Relaxed structures: Fm-3m NbN(100) on Pmn21 Cu2MgSiSe4(010)

10 cells of NbN(100) on 2 of Cu2MgSiSe4(010), with [011] along [001]; the film is strained by +4.3% and +1.7% in the plane and −0.8% along its normal. The learned potential PET-MAD placed the film on the substrate, for up to three pairs of terminations. DFT then relaxed up to 6 Å on each side of the interface, with the rest of the substrate held and the rest of the film rigid, and the same atoms of each slab alone.

The strained slab of Fm-3m NbN(100) alone (60 N and 60 Nb atoms), relaxed in r2SCAN+rVV10:
120
Lattice="6.4949 0 0 0 15.832 0 0 0 25.6" pbc="T T F"
N 6.047 9.278 7.122
N 6.068 15.696 7.115
N 5.998 2.955 7.185
N 2.705 9.384 7.248
N 5.756 12.49 7.191
N 5.917 6.142 7.302
N 2.733 15.656 7.306
N 2.713 2.987 7.37
N 2.645 6.2 7.429
Nb 4.526 1.341 7.503
Nb 1.254 1.388 7.514
Nb 1.252 7.829 7.516
Nb 4.439 7.854 7.527
Nb 4.404 10.721 7.504
Nb 0.867 10.978 7.513
N 2.462 12.496 7.452
Nb 0.86 13.991 7.519
Nb 4.411 14.274 7.519
Nb 4.426 4.485 7.569
Nb 0.926 4.577 7.556
Nb 5.877 3.174 9.439
Nb 5.861 9.385 9.429
Nb 5.879 15.593 9.423
Nb 2.675 0.06 9.54
N 0.893 1.449 9.525
Nb 5.884 5.977 9.528
N 0.875 7.715 9.526
Nb 2.652 9.128 9.494
N 1.069 10.804 9.55
N 4.222 10.957 9.529
Nb 5.981 12.507 9.468
N 4.223 14.045 9.548
N 4.438 1.491 9.563
Nb 2.664 2.821 9.601
N 1.19 4.577 9.572
N 4.108 4.592 9.614
Nb 2.628 6.328 9.647
N 4.405 7.66 9.581
Nb 2.475 12.498 9.648
N 1.095 14.202 9.556
N 6.133 15.644 11.635
Nb 1.093 1.481 11.713
N 5.978 2.925 11.657
Nb 4.589 4.582 11.749
Nb 1.02 4.672 11.72
N 5.904 6.305 11.704
Nb 1.106 7.661 11.714
N 2.55 9.378 11.683
N 6.107 9.362 11.651
Nb 1.11 11.135 11.736
N 5.832 12.494 11.676
Nb 1.118 13.858 11.733
N 2.593 15.613 11.71
Nb 4.384 1.164 11.754
N 2.754 3.031 11.767
N 2.814 6.163 11.781
Nb 4.346 8.04 11.766
Nb 4.354 10.721 11.767
N 2.907 12.506 11.768
Nb 4.413 14.268 11.77
N 1.008 1.416 13.874
N 4.255 1.416 13.874
Nb 2.631 2.999 13.874
Nb 5.879 2.999 13.874
N 1.008 4.582 13.874
N 4.255 4.582 13.874
Nb 2.631 6.165 13.874
Nb 5.879 6.165 13.874
N 1.008 7.748 13.874
N 4.255 7.748 13.874
Nb 2.631 9.332 13.874
Nb 5.879 9.332 13.874
N 1.008 10.915 13.874
N 4.255 10.915 13.874
Nb 2.631 12.498 13.874
Nb 5.879 12.498 13.874
N 1.008 14.081 13.874
N 4.255 14.081 13.874
Nb 2.631 15.664 13.874
Nb 5.879 15.664 13.874
N 2.641 3.01 16.018
N 5.889 3.01 16.018
N 2.641 6.176 16.018
N 5.889 6.176 16.018
N 2.641 9.343 16.018
N 5.889 9.343 16.018
N 2.641 12.509 16.018
N 5.889 12.509 16.018
N 2.641 15.676 16.018
N 5.889 15.676 16.018
Nb 1.017 1.424 16.165
Nb 4.264 1.424 16.165
Nb 1.017 4.59 16.165
Nb 4.264 4.59 16.165
Nb 1.017 7.757 16.165
Nb 4.264 7.757 16.165
Nb 1.017 10.923 16.165
Nb 4.264 10.923 16.165
Nb 1.017 14.089 16.165
Nb 4.264 14.089 16.165
Nb 2.635 3.005 18.082
Nb 5.882 3.005 18.082
Nb 2.635 6.172 18.082
Nb 5.882 6.172 18.082
Nb 2.635 9.338 18.082
Nb 5.882 9.338 18.082
Nb 2.635 12.504 18.082
Nb 5.882 12.504 18.082
Nb 2.635 15.671 18.082
Nb 5.882 15.671 18.082
N 1.016 1.425 18.34
N 4.264 1.425 18.34
N 1.016 4.591 18.34
N 4.264 4.591 18.34
N 1.016 7.757 18.34
N 4.264 7.757 18.34
N 1.016 10.924 18.34
N 4.264 10.924 18.34
N 1.016 14.09 18.34
N 4.264 14.09 18.34
